Relaxed point defects in Ag2CdGeSe2Te2 (C2)

Each is one defect in a periodic cell, named by the atoms that it adds and removes. Nearby atoms may have rearranged, and its site needn't be the most stable one. Unless it was free, the lattice is the bulk crystal's, which may come from another functional.

One Se vacancy (Ag12Cd6Ge6Se11Te12, charge +2), relaxed in r2SCAN:
47
Lattice="-8.9352 -5.967 4.4809 -8.9352 5.967 4.4809 -8.8411 0 -8.7708" pbc="T T T"
Se -15.565 -4.509 -4.498
Se -11.028 1.549 -4.467
Ag -12.687 -0.359 -4.392
Cd -8.832 0.055 -4.271
Ag -17.8 -5.864 -4.19
Ag -15.638 -3.137 -2.209
Ge -11.13 -3.148 -2.114
Te -13.279 -1.658 -2.118
Te -8.96 -1.71 -2.108
Ag -11.081 2.851 -2.064
Te -17.684 4.326 -2.084
Ge -20.028 -3.144 -2.032
Te -22.182 -1.694 -1.98
Te -17.918 -1.592 -2.049
Ag -19.989 2.801 -1.947
Te -13.378 4.361 -1.943
Ge -15.518 2.993 -1.786
Se -6.685 1.399 -0.382
Se -11.105 -4.523 -0.139
Ag -8.966 0.143 -0.061
Cd -4.431 0.049 0.004
Cd -13.366 0.015 0.145
Ag -17.774 0.137 0.112
Se -15.569 1.558 0.073
Ag -13.328 -5.799 0.209
Se -15.564 -4.431 0.182
Cd -22.274 0.031 0.244
Se -11.153 1.484 0.274
Se -20.045 1.462 0.387
Ag -6.757 3.161 1.496
Te -8.824 -1.71 1.998
Ge -15.585 -3.121 2.193
Te -4.571 -1.703 2.181
Te -17.705 -1.622 2.234
Te -13.286 4.312 2.235
Ag -11.163 -3.189 2.263
Ge -6.695 -3.195 2.275
Ge -11.153 2.82 2.266
Te -13.456 -1.652 2.387
Te -9.02 4.303 2.421
Ag -15.556 2.774 2.521
Cd -9.655 -0.474 4.269
Se -11.236 1.569 4.331
Cd -17.831 -0.063 4.578
Ag -13.363 0.006 4.62
Se -11.167 -4.453 4.716
Se -15.606 1.396 4.787

One Te vacancy (Ag12Cd6Ge6Se12Te11, charge +2), relaxed in r2SCAN:
47
Lattice="-8.9352 -5.967 4.4809 -8.9352 5.967 4.4809 -8.8411 0 -8.7708" pbc="T T T"
Te -13.376 -1.615 -6.384
Ag -13.459 0.572 -4.776
Se -15.436 -4.433 -4.493
Se -11.059 1.456 -4.534
Cd -8.846 -0.109 -4.273
Ag -17.67 -5.746 -4.175
Se -15.704 1.419 -3.994
Ag -20.03 2.893 -2.415
Ag -16.178 -3.526 -2.167
Ag -11.083 2.779 -2.19
Ge -15.61 2.855 -2.078
Te -13.427 4.254 -2.08
Te -17.717 4.358 -2.13
Ge -20.026 -3.107 -2.02
Te -8.941 -1.679 -1.955
Te -17.975 -1.503 -1.838
Se -11.015 -4.613 -0.25
Se -6.647 1.501 -0.259
Se -15.793 1.522 -0.069
Ag -13.32 -5.914 0.03
Cd -22.291 -0.14 0.104
Cd -4.407 0.043 0.099
Se -20.305 1.733 0.104
Se -15.577 -4.538 0.212
Ag -8.83 0.173 0.241
Se -11.12 1.539 0.257
Ag -18.198 0.199 0.43
Cd -13.511 0.502 0.567
Te -13.371 -1.795 2.11
Ge -19.177 2.106 2.131
Ge -15.585 -3.171 2.19
Ag -11.025 -3.286 2.25
Ge -6.655 -3.115 2.26
Te -8.815 -1.662 2.261
Ge -11.085 2.886 2.276
Te -13.187 4.412 2.256
Te -17.697 -1.651 2.373
Ag -6.624 2.68 2.374
Ag -15.468 2.853 2.353
Te -8.913 4.274 2.499
Se -11.258 1.432 4.182
Ag -13.453 -0.063 4.274
Cd -9.08 -0.044 4.55
Se -11.114 -4.431 4.734
Cd -17.719 -0.077 4.749
Se -15.563 1.497 4.744
Te -13.345 -1.677 6.55

One Te vacancy (Ag12Cd6Ge6Se12Te11, charge +1, atomic moments summing to 0.7 μB), relaxed in r2SCAN:
47
Lattice="-8.9352 -5.967 4.4809 -8.9352 5.967 4.4809 -8.8411 0 -8.7708" pbc="T T T"
Te -13.367 -1.636 -6.401
Ag -13.466 0.566 -4.816
Se -11.065 1.47 -4.561
Se -15.444 -4.47 -4.533
Cd -8.821 -0.063 -4.3
Ag -17.701 -5.744 -4.209
Se -15.699 1.399 -3.973
Ag -19.995 2.812 -2.275
Ag -16.13 -3.581 -2.183
Ag -11.094 2.778 -2.182
Ge -20.041 -3.118 -2.058
Ge -15.608 2.872 -2.08
Te -13.429 4.273 -2.077
Te -17.715 4.373 -2.146
Te -9.015 -1.537 -1.982
Te -17.953 -1.577 -1.94
Se -11.065 -4.535 -0.176
Se -6.615 1.551 -0.21
Se -15.797 1.552 -0.066
Cd -22.223 -0.102 0.111
Cd -4.442 0.02 0.085
Se -15.53 -4.522 0.227
Ag -8.816 0.215 0.202
Se -20.254 1.669 0.157
Ag -18.11 0.095 0.292
Se -11.127 1.544 0.29
Cd -13.526 0.535 0.602
Te -13.377 -1.76 2.138
Ag -11.027 -3.288 2.24
Ge -15.583 -3.159 2.217
Ge -6.667 -3.111 2.246
Te -8.812 -1.641 2.223
Ge -18.915 1.981 2.173
Ge -11.106 2.885 2.309
Te -13.238 4.362 2.27
Te -17.699 -1.672 2.363
Ag -6.622 2.678 2.409
Ag -15.603 2.91 2.369
Te -8.925 4.261 2.482
Se -11.263 1.448 4.232
Ag -13.479 -0.031 4.302
Ag -22.212 0.039 4.545
Cd -9.09 -0.044 4.502
Se -11.151 -4.45 4.705
Cd -17.836 -0.052 4.736
Se -15.619 1.491 4.739
Te -13.349 -1.669 6.561

One Ag vacancy (Ag11Cd6Ge6Se12Te12, charge -1), relaxed in r2SCAN:
47
Lattice="-8.9352 -5.967 4.4809 -8.9352 5.967 4.4809 -8.8411 0 -8.7708" pbc="T T T"
Ag -8.834 -0.006 -8.623
Te -13.235 -1.883 -6.486
Se -11.094 1.459 -4.572
Se -15.579 -4.505 -4.519
Ag -13.335 -0.014 -4.455
Cd -8.885 -0.081 -4.441
Se -15.522 1.463 -4.103
Te -13.232 -1.638 -2.17
Ag -11.109 2.804 -2.188
Ag -15.573 -3.152 -2.118
Ge -11.116 -3.167 -2.074
Ge -20.013 -3.135 -2.07
Te -8.986 -1.654 -2.083
Ge -15.59 2.858 -2.122
Te -17.852 4.101 -2.123
Te -13.435 4.329 -2.089
Te -17.894 -1.616 -2.033
Se -6.635 1.485 -0.152
Se -11.12 -4.483 -0.054
Se -15.579 1.504 -0.117
Ag -13.37 -5.88 0.089
Cd -4.454 -0.085 0.134
Cd -13.383 0.012 0.088
Ag -8.88 0.091 0.068
Ag -17.873 0.156 0.131
Cd -22.215 0.086 0.163
Se -11.135 1.482 0.196
Se -15.619 -4.495 0.297
Se -20.05 1.611 0.359
Te -8.81 -1.631 2.231
Ge -11.138 2.792 2.223
Te -13.257 4.325 2.236
Ge -15.589 -3.159 2.31
Ag -11.139 -3.163 2.345
Ge -6.664 -3.117 2.272
Te -17.707 -1.637 2.253
Ag -15.585 2.801 2.329
Ag -6.683 2.822 2.284
Te -9.025 4.322 2.325
Te -13.469 -1.645 2.362
Se -11.157 1.586 4.253
Cd -17.826 -0.001 4.546
Ag -13.333 0.137 4.509
Cd -8.985 0.08 4.472
Se -11.169 -4.507 4.719
Se -15.62 1.488 4.748
Te -13.289 -1.612 6.663

One Cd vacancy (Ag12Cd5Ge6Se12Te12, charge -2), relaxed in r2SCAN:
47
Lattice="-8.9352 -5.967 4.4809 -8.9352 5.967 4.4809 -8.8411 0 -8.7708" pbc="T T T"
Te -13.337 -1.72 -6.477
Se -15.546 -4.437 -4.531
Se -11.091 1.48 -4.541
Cd -8.874 -0.021 -4.37
Ag -13.409 0.181 -4.371
Se -15.739 1.277 -3.95
Te -18.053 -1.447 -2.398
Ag -20.013 2.637 -2.338
Te -13.274 -1.655 -2.215
Ge -11.136 -3.16 -2.142
Ag -15.777 -2.977 -2.081
Te -9.013 -1.633 -2.054
Ge -15.526 2.767 -2.138
Ag -11.118 2.827 -2.141
Te -17.689 4.264 -2.14
Te -13.438 4.359 -2.086
Ge -19.983 -3.091 -2.049
Se -6.733 1.473 -0.152
Se -11.097 -4.439 -0.088
Ag -17.749 -0.055 -0.08
Se -15.561 1.509 -0.066
Ag -13.347 -5.859 0.108
Cd -22.271 0.042 0.095
Cd -13.364 -0.023 0.097
Cd -4.476 0.032 0.09
Ag -8.966 -0.056 0.245
Se -11.154 1.5 0.25
Se -15.6 -4.45 0.272
Se -19.991 1.464 0.338
Ge -6.736 -3.097 2.214
Te -17.696 -1.634 2.208
Ge -15.576 -3.163 2.326
Ag -10.949 -3.002 2.312
Ge -11.175 2.747 2.336
Ag -15.601 2.829 2.345
Te -13.267 4.342 2.276
Te -9.026 4.261 2.305
Te -13.434 -1.668 2.397
Te -8.671 -1.458 2.547
Ag -6.716 2.67 2.553
Se -10.93 1.249 4.146
Ag -8.927 -5.9 4.473
Cd -17.849 -0.03 4.531
Ag -13.269 0.184 4.582
Se -11.176 -4.47 4.721
Se -15.609 1.453 4.72
Te -13.382 -1.712 6.654

One Cd vacancy (Ag12Cd5Ge6Se12Te12, charge -1, atomic moments summing to 0.7 μB), relaxed in r2SCAN:
47
Lattice="-8.9352 -5.967 4.4809 -8.9352 5.967 4.4809 -8.8411 0 -8.7708" pbc="T T T"
Te -13.367 -1.698 -6.463
Se -11.061 1.51 -4.566
Se -15.545 -4.466 -4.49
Ag -13.383 0.215 -4.377
Ag -17.768 -5.928 -4.28
Cd -8.865 -0.019 -4.341
Se -15.736 1.269 -3.953
Te -17.983 -1.44 -2.467
Ag -20.039 2.665 -2.359
Te -13.247 -1.633 -2.23
Ge -11.128 -3.159 -2.119
Ge -19.967 -3.086 -2.09
Ag -15.731 -2.998 -2.089
Ge -15.538 2.772 -2.15
Ag -11.121 2.814 -2.144
Te -17.705 4.254 -2.113
Te -13.441 4.344 -2.079
Te -8.981 -1.653 -2.009
Se -11.116 -4.474 -0.084
Ag -17.753 -0.026 -0.086
Se -15.566 1.491 -0.081
Se -6.715 1.513 -0.147
Ag -13.366 -5.882 0.109
Cd -22.242 0.034 0.109
Cd -13.354 -0.031 0.094
Cd -4.483 0.031 0.077
Ag -8.934 -0.001 0.245
Se -15.597 -4.445 0.263
Se -19.977 1.487 0.335
Se -11.148 1.494 0.261
Te -17.715 -1.624 2.188
Ge -15.59 -3.152 2.312
Ag -11.053 -3.088 2.274
Ge -6.731 -3.117 2.278
Ag -15.589 2.79 2.322
Ge -11.168 2.751 2.343
Te -13.269 4.326 2.276
Te -9.014 4.257 2.312
Te -13.464 -1.643 2.408
Te -8.781 -1.528 2.534
Ag -6.681 2.713 2.593
Se -10.94 1.253 4.15
Cd -17.851 -0.037 4.541
Ag -13.297 0.222 4.571
Se -11.162 -4.482 4.698
Se -15.641 1.48 4.747
Te -13.352 -1.685 6.641

One Ge vacancy (Ag12Cd6Ge5Se12Te12, charge -4), loosely relaxed in r2SCAN:
47
Lattice="-8.9352 -5.967 4.4809 -8.9352 5.967 4.4809 -8.8411 0 -8.7708" pbc="T T T"
Se -15.609 -4.42 -4.508
Se -11.143 1.638 -4.521
Cd -9.117 0.135 -4.316
Ag -13.193 0.147 -4.185
Se -15.512 1.551 -4.085
Cd -17.644 -0.068 -4.03
Ge -11.115 -3.184 -2.174
Te -13.303 -1.755 -2.173
Ag -11.162 2.666 -2.15
Te -17.695 4.412 -2.158
Te -21.884 -1.765 -2.066
Te -8.978 -1.692 -2.135
Ag -20.02 2.815 -2.077
Ge -15.57 2.881 -2.085
Te -13.445 4.393 -2.09
Ag -15.755 -2.983 -2.023
Te -18.145 -1.799 -2.044
Se -6.636 1.453 -0.187
Se -11.111 -4.487 -0.126
Cd -22.387 -0.036 -0.065
Ag -17.761 -0.013 -0.061
Cd -4.276 0.06 -0.057
Se -15.56 1.501 -0.091
Ag -8.892 0.061 0.033
Ag -13.395 -5.865 0.111
Cd -13.377 -0.042 0.07
Se -15.641 -4.495 0.347
Se -20.039 1.416 0.337
Se -11.153 1.456 0.271
Ag -6.467 2.978 2.229
Te -13.281 4.254 2.218
Ag -11.112 -3.291 2.335
Ge -15.596 -3.142 2.333
Ge -6.703 -3.094 2.262
Te -17.727 -1.627 2.266
Te -8.817 -1.573 2.252
Te -4.579 -1.578 2.296
Ag -15.601 2.758 2.342
Ge -11.132 2.763 2.33
Te -8.928 4.181 2.285
Te -13.454 -1.638 2.385
Ag -9.063 -5.869 4.327
Se -11.132 1.387 4.306
Se -11.16 -4.443 4.634
Cd -17.835 -0.022 4.571
Ag -13.419 0.007 4.711
Se -15.632 1.499 4.743

One Ge vacancy (Ag12Cd6Ge5Se12Te12, charge -2), relaxed in r2SCAN:
47
Lattice="-8.9352 -5.967 4.4809 -8.9352 5.967 4.4809 -8.8411 0 -8.7708" pbc="T T T"
Te -13.412 -1.533 -6.464
Se -15.575 -4.493 -4.539
Se -11.112 1.61 -4.469
Cd -9.12 0.054 -4.272
Cd -17.826 0.014 -4.135
Ag -13.156 0.129 -4.141
Se -15.535 1.47 -4.097
Te -17.681 4.444 -2.179
Ag -15.989 -3.252 -2.103
Ge -11.195 -3.16 -2.096
Te -13.43 -1.774 -2.14
Te -21.49 -1.721 -2.077
Ag -11.125 2.636 -2.108
Ag -20.008 2.904 -2.087
Ge -15.585 2.895 -2.129
Te -13.434 4.36 -2.109
Te -18.539 -1.677 -2.009
Te -9.03 -1.694 -2.042
Se -15.602 1.477 -0.155
Se -6.524 1.482 -0.207
Se -11.165 -4.512 -0.1
Cd -4.176 0.011 -0.096
Cd -22.233 0.022 0.008
Ag -17.806 0.039 -0.025
Ag -13.454 -5.87 0.102
Cd -13.387 -0.022 0.082
Ag -8.774 0.128 0.079
Se -11.113 1.413 0.262
Se -15.69 -4.456 0.353
Se -20.028 1.542 0.356
Ag -6.284 2.662 2.24
Ge -11.097 2.787 2.243
Te -8.83 4.126 2.231
Te -13.275 4.217 2.178
Ag -11.138 -3.284 2.346
Ge -15.584 -3.065 2.322
Ge -6.675 -3.065 2.276
Te -17.737 -1.594 2.272
Te -8.821 -1.59 2.259
Ag -15.659 2.738 2.275
Te -13.446 -1.584 2.415
Se -11.194 1.507 4.264
Se -11.102 -4.439 4.631
Cd -17.836 0.024 4.589
Ag -13.424 0.046 4.805
Se -15.608 1.521 4.761
Ag -18.029 0.027 8.727

One Ge vacancy (Ag12Cd6Ge5Se12Te12, charge -3, atomic moments summing to 0.6 μB), relaxed in r2SCAN:
47
Lattice="-8.9352 -5.967 4.4809 -8.9352 5.967 4.4809 -8.8411 0 -8.7708" pbc="T T T"
Te -13.425 -1.54 -6.462
Se -15.591 -4.47 -4.531
Se -11.129 1.631 -4.481
Cd -9.116 0.107 -4.304
Ag -13.187 0.146 -4.15
Cd -17.745 -0.033 -4.085
Se -15.531 1.508 -4.091
Te -17.687 4.435 -2.175
Ge -11.158 -3.168 -2.143
Ag -15.859 -3.122 -2.105
Te -21.727 -1.768 -2.07
Te -13.367 -1.757 -2.145
Te -9.011 -1.683 -2.099
Ag -11.145 2.659 -2.109
Ag -20.023 2.878 -2.085
Ge -15.582 2.886 -2.104
Te -13.443 4.373 -2.097
Te -18.247 -1.73 -2.004
Se -6.58 1.458 -0.192
Se -11.14 -4.497 -0.123
Cd -4.22 0.044 -0.071
Se -15.577 1.484 -0.114
Cd -22.314 -0.028 -0.045
Ag -17.795 0.036 0.011
Ag -8.834 0.098 0.049
Ag -13.424 -5.873 0.101
Cd -13.38 -0.04 0.101
Se -15.659 -4.481 0.339
Se -11.138 1.432 0.283
Se -20.047 1.482 0.337
Ag -6.356 2.837 2.234
Te -8.866 4.13 2.24
Te -13.269 4.239 2.207
Ag -11.126 -3.273 2.313
Ge -15.588 -3.121 2.326
Ge -6.693 -3.078 2.27
Te -17.733 -1.625 2.28
Te -8.825 -1.578 2.251
Ag -15.631 2.765 2.285
Ge -11.115 2.768 2.306
Te -13.454 -1.621 2.415
Se -11.178 1.435 4.309
Se -11.107 -4.445 4.611
Cd -17.832 0.008 4.574
Se -15.629 1.531 4.74
Ag -13.451 0.022 4.767
Ag -18 0.036 8.738

One Ge vacancy (Ag12Cd6Ge5Se12Te12, charge -1, atomic moments summing to 0.7 μB), loosely relaxed in r2SCAN:
47
Lattice="-8.9352 -5.967 4.4809 -8.9352 5.967 4.4809 -8.8411 0 -8.7708" pbc="T T T"
Te -13.42 -1.555 -6.433
Se -15.521 -4.539 -4.525
Se -11.092 1.638 -4.541
Cd -9.133 0.049 -4.249
Ag -13.1 0.127 -4.207
Cd -17.831 0.053 -4.098
Se -15.519 1.421 -4.088
Ag -11.155 2.662 -2.163
Te -13.432 4.347 -2.165
Ge -11.115 -3.121 -2.103
Te -21.403 -1.716 -2.097
Te -18.527 -1.684 -2.056
Te -13.279 -1.657 -2.111
Ag -20.038 2.87 -2.116
Ge -15.582 2.872 -2.132
Te -17.692 4.398 -2.129
Ag -15.264 -3.577 -2.041
Te -8.975 -1.655 -2.01
Se -6.586 1.448 -0.197
Se -11.148 -4.505 -0.127
Cd -22.152 0.033 -0.056
Ag -17.786 0.022 -0.052
Se -15.588 1.48 -0.144
Ag -13.423 -5.879 0.013
Cd -4.257 0.031 -0.002
Cd -13.365 0.011 0.17
Ag -8.856 0.128 0.159
Se -11.132 1.508 0.265
Se -15.685 -4.533 0.379
Se -19.97 1.552 0.366
Ag -11.191 -3.186 2.227
Te -17.76 -1.632 2.221
Ag -7.128 2.332 2.225
Te -13.323 4.326 2.194
Ge -15.603 -3.096 2.322
Ge -6.696 -3.082 2.288
Te -8.838 -1.601 2.309
Ag -15.625 2.773 2.253
Ge -11.181 2.865 2.261
Te -9.006 4.332 2.267
Te -13.494 -1.58 2.476
Se -11.205 1.528 4.241
Ag -9.007 -5.891 4.433
Se -11.103 -4.466 4.503
Cd -17.809 0.054 4.479
Se -15.595 1.538 4.752
Ag -13.41 0.087 4.852

One interstitial Se atom (Ag12Cd6Ge6Se13Te12, charge -2), loosely relaxed in r2SCAN:
49
Lattice="-8.9352 -5.967 4.4809 -8.9352 5.967 4.4809 -8.8411 0 -8.7708" pbc="T T T"
Te -13.324 -1.375 -6.274
Se -10.809 1.64 -4.422
Se -15.585 -4.369 -4.324
Cd -8.747 -0.034 -4.338
Se -15.435 1.616 -4.288
Cd -17.652 0.14 -4.216
Ag -13.048 0.382 -4.049
Ge -15.482 2.935 -2.274
Te -17.607 4.464 -2.263
Ge -20.016 -3.225 -2.215
Ge -11.187 -3.059 -2.153
Te -13.27 4.293 -2.194
Te -8.948 -1.72 -2.098
Te -13.324 -1.56 -2.119
Ag -19.994 3.028 -2.09
Te -17.913 -1.537 -2.019
Ag -15.663 -3.112 -1.935
Ag -11.53 2.094 -1.893
Se -15.708 1.639 -0.322
Se -6.557 1.288 -0.217
Se -11.277 -4.343 -0.112
Cd -4.283 -0.088 0.009
Ag -8.822 -0.002 0.053
Cd -22.349 0.084 0.081
Ag -13.226 5.819 0.087
Cd -13.64 0.073 0.174
Se -15.39 -4.62 0.273
Ag -18.303 -0.136 0.295
Se -20.191 1.645 0.281
Se -11.179 1.189 0.531
Ag -6.59 2.815 1.994
Te -8.965 4.255 2.098
Ag -11.182 -3.006 2.217
Te -18.03 -2.4 2.191
Ge -15.596 -3.309 2.286
Te -8.788 -1.549 2.326
Ag -15.616 2.587 2.336
Ge -11.127 2.791 2.32
Te -13.322 4.163 2.262
Te -13.561 -1.626 2.406
Se -16.688 0.136 2.364
Ge -6.584 -2.956 2.474
Se -11.099 -4.515 4.358
Se -11.083 1.572 4.387
Ag -13.387 0.273 4.518
Cd -17.97 0.275 4.595
Se -15.587 1.702 4.996
Te -13.3 -1.549 6.591
Ag -17.81 0.049 8.702

One interstitial Te atom (Ag12Cd6Ge6Se12Te13, charge -2), loosely relaxed in r2SCAN:
49
Lattice="-8.9352 -5.967 4.4809 -8.9352 5.967 4.4809 -8.8411 0 -8.7708" pbc="T T T"
Te -13.457 -1.55 -6.409
Se -15.448 -4.549 -4.569
Se -11.034 1.454 -4.426
Cd -17.872 0.033 -4.164
Cd -8.65 0.109 -4.196
Ag -13.373 0.16 -4.172
Se -15.64 1.497 -4.02
Ge -11.036 -2.482 -3.397
Te -17.702 -2.06 -2.277
Ag -15.187 -3.286 -2.204
Ag -11.106 3.034 -2.169
Te -13.485 4.523 -2.078
Ge -19.979 -3.28 -2.004
Te -13.15 -1.514 -2.024
Te -8.971 -1.492 -1.969
Ge -15.53 2.871 -2.039
Te -17.654 4.377 -2.011
Ag -20.035 2.974 -1.649
Se -19.927 0.571 -0.696
Se -6.626 1.39 -0.27
Ag -17.403 -0.366 -0.182
Cd -22.364 -0.305 -0.225
Cd -4.428 -0.065 -0.011
Se -15.605 1.507 -0.035
Ag -26.574 -0.01 0.231
Cd -13.344 0.125 0.182
Ag -8.936 0.217 0.201
Se -15.414 -4.372 0.311
Se -11.135 1.614 0.26
Ag -13.223 -5.888 0.373
Se -11.131 -4.333 0.352
Te -20.023 1.039 2.053
Ag -6.838 2.455 2.192
Ge -15.582 -3.062 2.331
Ge -6.693 -3.097 2.28
Te -8.822 -1.58 2.276
Ge -11.149 2.799 2.345
Te -13.357 4.141 2.307
Te -13.428 -1.58 2.398
Te -17.65 -1.447 2.357
Ag -15.791 2.756 2.388
Te -8.961 4.189 2.398
Ag -11.111 -3.105 2.723
Se -11.179 1.582 4.406
Ag -13.372 0.115 4.593
Se -11.096 -4.707 4.814
Cd -17.98 0.121 4.815
Se -15.635 1.473 4.813
Te -13.405 -2.059 6.405

One interstitial Te atom (Ag12Cd6Ge6Se12Te13, charge -1, atomic moments summing to 0.7 μB), loosely relaxed in r2SCAN:
49
Lattice="-8.9352 -5.967 4.4809 -8.9352 5.967 4.4809 -8.8411 0 -8.7708" pbc="T T T"
Te -13.472 -1.521 -6.38
Se -15.459 -4.564 -4.586
Se -11.039 1.49 -4.444
Cd -17.91 0.017 -4.185
Ag -4.33 0.03 -4.162
Ag -13.382 0.24 -4.179
Cd -8.65 0.201 -4.237
Se -15.68 1.494 -4.022
Ge -11.002 -2.584 -3.251
Ag -15.204 -3.271 -2.271
Te -17.722 -2.029 -2.258
Ag -11.127 3.051 -2.158
Te -13.134 -1.52 -2.1
Te -13.544 4.462 -2.088
Ge -19.99 -3.272 -2.033
Te -8.938 -1.461 -2.028
Ge -15.59 2.84 -2.039
Te -17.675 4.412 -1.997
Ag -20.033 3.074 -1.495
Se -19.939 0.656 -0.681
Se -6.611 1.35 -0.314
Cd -22.352 -0.301 -0.205
Ag -17.471 -0.339 -0.145
Cd -4.4 -0.088 -0.005
Se -15.598 1.47 -0.044
Ag -26.586 -0.017 0.214
Cd -13.309 0.131 0.151
Ag -8.925 0.221 0.193
Se -15.388 -4.336 0.265
Se -11.119 1.61 0.278
Se -11.114 -4.425 0.398
Ag -6.829 2.421 2.148
Te -8.821 -1.593 2.24
Te -20.035 1 2.18
Ge -15.559 -3.074 2.309
Ge -6.684 -3.109 2.267
Te -13.345 4.142 2.307
Te -13.421 -1.568 2.368
Te -17.639 -1.486 2.368
Ag -15.773 2.751 2.356
Ge -11.145 2.793 2.375
Te -8.94 4.153 2.421
Ag -11.119 -3.063 2.726
Se -11.189 1.606 4.457
Ag -13.341 0.099 4.586
Se -11.09 -4.696 4.79
Cd -17.906 0.071 4.837
Se -15.612 1.479 4.788
Te -13.419 -2.049 6.412

One interstitial Ag atom (Ag13Cd6Ge6Se12Te12, charge +1), relaxed in r2SCAN:
49
Lattice="-8.9352 -5.967 4.4809 -8.9352 5.967 4.4809 -8.8411 0 -8.7708" pbc="T T T"
Se -11.094 1.504 -4.564
Ag -4.55 0.002 -4.498
Se -15.544 -4.456 -4.388
Cd -8.911 0.036 -4.416
Ag -13.302 0.085 -4.387
Se -15.572 1.41 -4.331
Ge -15.556 2.747 -2.359
Te -13.199 -1.602 -2.213
Te -13.418 4.242 -2.175
Te -17.662 4.302 -2.216
Ge -11.128 -3.168 -2.148
Ge -19.996 -3.113 -2.083
Te -17.86 -1.642 -2.058
Te -8.975 -1.645 -2.086
Ag -19.978 2.787 -2.062
Ag -11.035 2.803 -2.139
Ag -15.509 -3.116 -2.023
Se -15.564 1.482 -0.325
Se -11.226 -4.523 -0.161
Se -6.689 1.527 -0.186
Cd -22.26 0.037 0.117
Cd -13.338 0.02 0.066
Ag -17.805 0.129 0.06
Ag -8.886 0.117 0.096
Cd -4.48 0.093 0.124
Se -15.617 -4.455 0.309
Se -20.031 1.491 0.326
Se -11.126 1.502 0.263
Ag -15.577 4.017 0.546
Te -8.851 -1.716 2.16
Te -17.706 -1.585 2.213
Ag -6.677 2.856 2.178
Ag -11.181 -3.223 2.258
Ge -15.594 -3.092 2.31
Te -4.551 -1.705 2.277
Te -13.451 -1.635 2.317
Ge -11.106 2.799 2.284
Te -9.02 4.331 2.318
Te -13.21 4.382 2.299
Ge -6.702 -3.16 2.375
Ag -15.499 3.069 3.16
Se -11.143 1.492 4.289
Cd -8.981 -0.059 4.406
Ag -8.936 -5.845 4.455
Cd -17.958 -0.02 4.52
Ag -13.335 0.082 4.458
Se -11.166 -4.466 4.696
Se -15.641 1.294 4.985
Te -13.277 -1.623 6.63

One interstitial Cd atom (Ag12Cd7Ge6Se12Te12, charge +2), relaxed in r2SCAN:
49
Lattice="-8.9352 -5.967 4.4809 -8.9352 5.967 4.4809 -8.8411 0 -8.7708" pbc="T T T"
Se -11.213 1.541 -4.567
Se -15.541 -4.476 -4.402
Ag -13.355 -0.003 -4.406
Se -15.586 1.383 -4.406
Cd -9.02 0.2 -4.303
Ag -17.779 -5.856 -4.221
Ge -15.52 2.712 -2.46
Te -13.211 -1.627 -2.199
Te -13.39 4.217 -2.207
Ag -15.525 -3.151 -2.051
Ge -11.158 -3.212 -2.148
Ge -20.022 -3.09 -2.099
Te -9.006 -1.632 -2.067
Ag -19.903 2.807 -2.072
Ag -10.988 2.811 -2.141
Te -17.579 4.318 -2.103
Te -17.86 -1.653 -2.041
Se -15.523 1.456 -0.389
Se -11.248 -4.57 -0.165
Se -6.684 1.53 -0.19
Ag -13.521 5.937 -0.057
Cd -13.278 -0.013 0.089
Cd -22.244 0.053 0.093
Ag -17.791 0.133 0.065
Ag -8.858 0.119 0.159
Cd -4.484 0.116 0.167
Se -15.63 -4.463 0.308
Se -20.012 1.492 0.313
Se -11.1 1.509 0.253
Cd -15.623 4.007 0.467
Ag -6.706 2.893 2.14
Ag -11.183 -3.266 2.244
Te -8.86 -1.743 2.171
Te -17.675 -1.571 2.222
Ge -15.569 -3.079 2.32
Te -4.525 -1.748 2.253
Te -13.42 -1.641 2.341
Ge -11.081 2.782 2.282
Te -13.189 4.399 2.299
Ge -6.7 -3.168 2.369
Te -9.035 4.359 2.374
Ag -15.498 3.182 3.184
Se -11.141 1.504 4.299
Cd -9.01 -0.088 4.411
Cd -17.946 -0.035 4.546
Ag -13.348 0.121 4.455
Se -11.161 -4.469 4.702
Se -15.653 1.331 4.945
Te -13.299 -1.601 6.61

One interstitial Cd atom (Ag12Cd7Ge6Se12Te12, charge +1, atomic moments summing to 0.7 μB), relaxed in r2SCAN:
49
Lattice="-8.9352 -5.967 4.4809 -8.9352 5.967 4.4809 -8.8411 0 -8.7708" pbc="T T T"
Se -11.179 1.527 -4.576
Se -15.541 -4.488 -4.399
Ag -13.351 0.016 -4.396
Se -15.587 1.401 -4.398
Cd -8.965 0.198 -4.304
Ag -17.796 -5.847 -4.231
Ge -15.536 2.731 -2.447
Te -13.265 -1.614 -2.19
Te -13.391 4.219 -2.207
Ge -11.185 -3.215 -2.114
Ge -20.01 -3.096 -2.107
Ag -15.557 -3.116 -2.085
Te -8.965 -1.672 -2.12
Ag -19.918 2.797 -2.066
Ag -10.984 2.805 -2.149
Te -17.605 4.33 -2.118
Te -17.866 -1.634 -2.029
Se -15.536 1.459 -0.386
Se -6.68 1.526 -0.214
Se -11.282 -4.611 -0.101
Ag -13.536 5.92 -0.03
Cd -22.244 0.033 0.08
Cd -13.274 0.011 0.073
Ag -8.847 0.069 0.085
Cd -4.485 0.097 0.12
Ag -17.822 0.166 0.082
Se -11.065 1.484 0.221
Se -15.61 -4.404 0.292
Se -20.056 1.497 0.291
Cd -15.603 4.005 0.509
Ag -6.691 2.864 2.108
Ag -11.198 -3.255 2.231
Te -8.859 -1.731 2.173
Te -17.681 -1.547 2.233
Ge -15.569 -3.056 2.307
Te -4.534 -1.73 2.256
Te -13.426 -1.606 2.344
Ge -11.045 2.772 2.277
Te -13.187 4.351 2.297
Ge -6.703 -3.166 2.383
Te -8.979 4.342 2.383
Ag -15.491 3.192 3.252
Se -11.118 1.5 4.319
Cd -8.996 -0.085 4.421
Ag -13.33 0.129 4.478
Cd -17.969 -0.036 4.579
Se -11.174 -4.464 4.677
Se -15.655 1.318 4.976
Te -13.302 -1.628 6.607
